Relaxed structures: BaGaAlS4

In BaGaAlS4, a fraction x of the S atoms was replaced by Se. Every composition used one cell of 14 atoms with 8 of these sites, and the atoms and the lattice relaxed.

BaGaAlS4 (P4/nbm), relaxed in r2SCAN+D4 (our DFT code):
{"group": "P4/nbm", "origin": 2, "cell": {"a": 7.759, "c": 5.93}, "sites": [["Al", "2c", 0.25, 0.75, 0], ["Ba", "2a", 0.25, 0.25, 0], ["Ga", "2d", 0.25, 0.75, 0.5], ["S", "8m", 0.093, 0.593, 0.2462]]}

BaGaAlS4 (P4/nbm), relaxed in rMS-RPBEl (VASP):
{"group": "P4/nbm", "origin": 2, "cell": {"a": 7.961, "c": 6.008}, "sites": [["Al", "2c", 0.25, 0.75, 0], ["Ba", "2a", 0.25, 0.25, 0], ["Ga", "2d", 0.25, 0.75, 0.5], ["S", "8m", 0.0965, 0.5965, 0.2444]]}

BaGaAlS4 (P4/nbm), relaxed in rev-vdW-DF2 (CP2K):
{"group": "P4/nbm", "origin": 2, "cell": {"a": 7.815, "c": 5.98}, "sites": [["Al", "2c", 0.25, 0.75, 0], ["Ba", "2a", 0.25, 0.25, 0], ["Ga", "2d", 0.25, 0.75, 0.5], ["S", "8m", 0.0922, 0.5922, 0.2445]]}

Ba2Ga2Al2Se3S5 (P1), relaxed in PBEsol (our DFT code):
14
Lattice="7.7862 -0.0153 -0.0312 -0.0153 7.794 0.0316 -0.0236 0.024 6.0178" pbc="T T T"
Al 3.865 7.78 0.026
S 6.529 5.103 1.43
Se 5.192 1.292 1.527
Se 1.291 2.574 1.525
S 2.646 6.557 1.493
Ga 7.704 3.88 2.976
Ga 3.811 7.772 3.062
S 6.509 2.691 4.534
Se 1.26 5.238 4.495
S 2.626 1.225 4.55
S 5.061 6.571 4.578
Ba 3.892 3.933 5.979
Al 7.747 3.905 5.995
Ba 7.73 7.791 5.977

Ba2Ga2Al2Se5S3 (P1), relaxed in r2SCAN+D4 (our DFT code):
14
Lattice="7.959 0.0021 -0.0163 0.0021 7.9482 0.0175 -0.0125 0.0134 6.098" pbc="T T T"
Al 7.951 3.973 -0.008
Al 3.982 7.927 0.013
Se 5.293 1.281 1.524
Se 1.288 2.658 1.533
Se 6.642 5.27 1.531
S 2.778 6.701 1.482
Ga 3.967 7.887 3.049
Ga 7.926 3.938 3.073
Se 2.663 1.287 4.557
S 6.716 2.767 4.629
Se 1.289 5.291 4.581
S 5.173 6.722 4.624
Ba 3.991 4.011 6.057
Ba 7.924 7.959 6.052

Ba2Ga2Al2Se7S (Cm), relaxed in rev-vdW-DF2 (CP2K):
{"group": "Cm", "cell": {"a": 11.447, "b": 11.423, "c": 6.237, "beta": 90.55}, "sites": [["Al", "2a", 0.0001, 0.5, 0.0012], ["Al", "2a", 0.4996, 0.5, 0.9991], ["Ba", "4b", 0.2492, 0.2529, 0.9932], ["Ga", "2a", 0.0037, 0, 0.4963], ["Ga", "2a", 0.0042, 0.5, 0.5059], ["S", "2a", 0.1522, 0.5, 0.7662], ["Se", "2a", 0.1658, 0, 0.2443], ["Se", "2a", 0.3365, 0, 0.7516], ["Se", "2a", 0.3368, 0.5, 0.2465], ["Se", "4b", 0.0023, 0.3364, 0.2501], ["Se", "4b", 0.4991, 0.3362, 0.7512]]}

BaGaAlSe4 (P4/nbm), relaxed in rMS-RPBEl (VASP):
{"group": "P4/nbm", "origin": 2, "cell": {"a": 8.262, "c": 6.299}, "sites": [["Al", "2c", 0.25, 0.75, 0], ["Ba", "2a", 0.25, 0.25, 0], ["Ga", "2d", 0.25, 0.75, 0.5], ["Se", "8m", 0.0916, 0.5916, 0.2456]]}

BaGaAlSe4 (P4/nbm), relaxed in rev-vdW-DF2 (CP2K):
{"group": "P4/nbm", "origin": 2, "cell": {"a": 8.127, "c": 6.274}, "sites": [["Al", "2c", 0.25, 0.75, 0], ["Ba", "2a", 0.25, 0.25, 0], ["Ga", "2d", 0.25, 0.75, 0.5], ["Se", "8m", 0.0869, 0.5869, 0.2465]]}
